Relaxed surfaces of Os2TaAl (Fm-3m)

Miller indices refer to the conventional cell with roughly a = 6.2 Å. A slab's termination, or an adsorbate's site, needn't be the most stable one. Unless it was free, the lattice is the bulk crystal's, which may come from another functional.

A (110) slab (7 Al, 14 Os and 7 Ta atoms), relaxed in r2SCAN:
28
Lattice="4.3756 0 0 0 6.188 0 0 0 28.0268" pbc="T T F"
Al 0 0 7.327
Os 2.188 1.471 7.542
Ta 0 3.094 7.465
Os 2.188 4.717 7.542
Ta 2.188 0 9.627
Os 0 1.566 9.634
Al 2.188 3.094 9.604
Os 0 4.622 9.634
Al 0 0 11.832
Os 2.188 1.55 11.835
Ta 0 3.094 11.816
Os 2.188 4.638 11.835
Ta 2.188 0 14.013
Os 0 1.547 14.013
Al 2.188 3.094 14.013
Os 0 4.641 14.013
Al 0 0 16.194
Os 2.188 1.55 16.191
Ta 0 3.094 16.211
Os 2.188 4.638 16.191
Ta 2.188 0 18.399
Os 0 1.566 18.392
Al 2.188 3.094 18.422
Os 0 4.622 18.392
Os 2.188 1.471 20.485
Os 2.188 4.717 20.485
Ta 0 3.094 20.561
Al 0 0 20.7

A (111) slab (4 Al, 8 Os and 4 Ta atoms), relaxed in r2SCAN with the first 6 atoms held:
16
Lattice="4.3756 0 0 -2.1878 3.7894 0 0 0 28.2975" pbc="T T F"
Os 2.188 1.263 11.916
Ta 0 0 12.809
Os 0 2.526 13.702
Al 2.188 1.263 14.595
Os 0 0 15.488
Ta 0 2.526 16.382
Al 0 0 7.632
Os 0 2.526 8.448
Ta 2.188 1.263 9.147
Os 0 0 10.218
Al 0 2.526 11.021
Os 2.188 1.263 17.276
Al 0 0 18.15
Os 0 2.526 19.04
Ta 2.188 1.263 19.915
Os 0 0 20.668

A (331) slab (16 Al, 32 Os and 16 Ta atoms), relaxed in r2SCAN:
64
Lattice="4.3756 0 0 0 19.0728 0 0 0 26.257" pbc="T T F"
Al 0 18.958 7.588
Os 0 7.861 7.968
Os 2.188 17.546 7.971
Ta 0 15.97 8.225
Ta 2.188 6.432 8.288
Al 2.188 3.43 8.749
Os 0 4.876 8.661
Al 0 13.003 8.74
Os 2.188 14.447 8.653
Os 0 2.064 9.212
Os 2.188 11.636 9.279
Ta 2.188 0.555 9.446
Ta 0 10.073 9.507
Os 2.188 8.531 9.893
Os 0 18.026 9.978
Al 0 7.013 10.305
Al 2.188 16.554 10.298
Os 2.188 5.513 10.675
Os 0 15.056 10.664
Ta 0 3.988 11.027
Ta 2.188 13.531 11.013
Os 2.188 2.522 11.371
Os 0 12.031 11.392
Al 0 0.997 11.68
Al 2.188 10.55 11.679
Os 0 9.055 12.018
Os 2.188 18.588 12.023
Ta 2.188 7.555 12.391
Ta 0 17.086 12.433
Os 0 6.042 12.76
Os 2.188 15.57 12.772
Al 2.188 4.511 13.14
Al 0 14.06 13.117
Os 0 3.001 13.485
Os 2.188 12.529 13.497
Ta 2.188 1.485 13.824
Ta 0 11.016 13.866
Os 2.188 9.516 14.239
Os 0 19.056 14.234
Al 0 8.021 14.578
Al 2.188 17.573 14.578
Os 2.188 6.54 14.865
Os 0 16.049 14.886
Ta 0 5.04 15.245
Ta 2.188 14.583 15.23
Os 2.188 3.515 15.593
Os 0 13.058 15.582
Al 0 2.017 15.96
Al 2.188 11.558 15.952
Os 2.188 0.545 16.279
Os 0 10.039 16.364
Ta 2.188 8.498 16.75
Ta 0 18.016 16.811
Os 0 6.934 16.978
Os 2.188 16.507 17.045
Al 2.188 5.568 17.518
Al 0 15.14 17.508
Os 0 4.124 17.604
Os 2.188 13.695 17.596
Ta 2.188 2.601 18.032
Ta 0 12.139 17.969
Os 0 1.025 18.286
Os 2.188 10.71 18.289
Al 2.188 18.686 18.669

A (211) slab (9 Al, 18 Os and 9 Ta atoms), relaxed in r2SCAN:
36
Lattice="4.3756 0 0 0 10.718 0 0 0 25.005" pbc="T T F"
Al 2.188 3.689 7.468
Os 2.188 1.069 7.646
Ta 2.188 9.1 7.558
Os 2.188 6.262 7.656
Al 0 0.017 8.598
Ta 0 5.327 8.622
Os 0 8.106 8.64
Os 0 2.653 8.689
Ta 2.188 1.826 10.001
Os 2.188 4.471 10.03
Al 2.188 7.133 9.982
Os 2.188 9.822 9.957
Al 0 3.566 11.227
Os 0 6.241 11.214
Ta 0 8.917 11.202
Os 0 0.875 11.258
Al 2.188 0 12.503
Os 2.188 2.672 12.538
Ta 2.188 5.359 12.503
Os 2.188 8.046 12.467
Os 0 9.843 13.747
Ta 0 1.801 13.803
Os 0 4.477 13.791
Al 0 7.152 13.778
Os 2.188 0.896 15.048
Al 2.188 3.585 15.023
Os 2.188 6.247 14.975
Ta 2.188 8.892 15.004
Os 0 8.065 16.316
Os 0 2.612 16.365
Ta 0 5.391 16.383
Al 0 10.701 16.407
Os 2.188 4.456 17.349
Ta 2.188 1.618 17.447
Os 2.188 9.649 17.359
Al 2.188 7.029 17.537

A (221) slab (10 Al, 20 Os and 10 Ta atoms), relaxed in r2SCAN:
40
Lattice="4.3756 0 0 0 13.1268 0 0 0 25.2134" pbc="T T F"
Os 2.188 4.232 7.673
Ta 0 2.814 8.136
Al 2.188 9.434 8.093
Os 0 8.007 8.583
Os 2.188 1.329 8.68
Al 0 13.037 8.877
Ta 2.188 6.512 8.986
Os 0 5.054 9.511
Os 2.188 11.748 9.476
Ta 0 10.256 9.838
Al 2.188 3.607 10.106
Os 0 2.166 10.614
Os 2.188 8.739 10.574
Al 0 7.305 11.03
Ta 2.188 0.725 11.141
Os 2.188 5.829 11.567
Os 0 12.419 11.56
Al 2.188 10.943 11.989
Ta 0 4.368 12.103
Os 0 9.495 12.512
Os 2.188 2.903 12.701
Ta 2.188 8.03 13.111
Al 0 1.454 13.225
Os 0 6.568 13.647
Os 2.188 13.106 13.653
Ta 0 11.673 14.073
Al 2.188 5.093 14.184
Os 0 3.659 14.639
Os 2.188 10.232 14.599
Al 0 8.79 15.107
Ta 2.188 2.141 15.376
Os 0 0.65 15.737
Os 2.188 7.344 15.702
Ta 0 5.886 16.228
Al 2.188 12.487 16.336
Os 0 11.069 16.533
Os 2.188 4.391 16.631
Al 0 2.964 17.121
Ta 2.188 9.583 17.078
Os 0 8.165 17.541
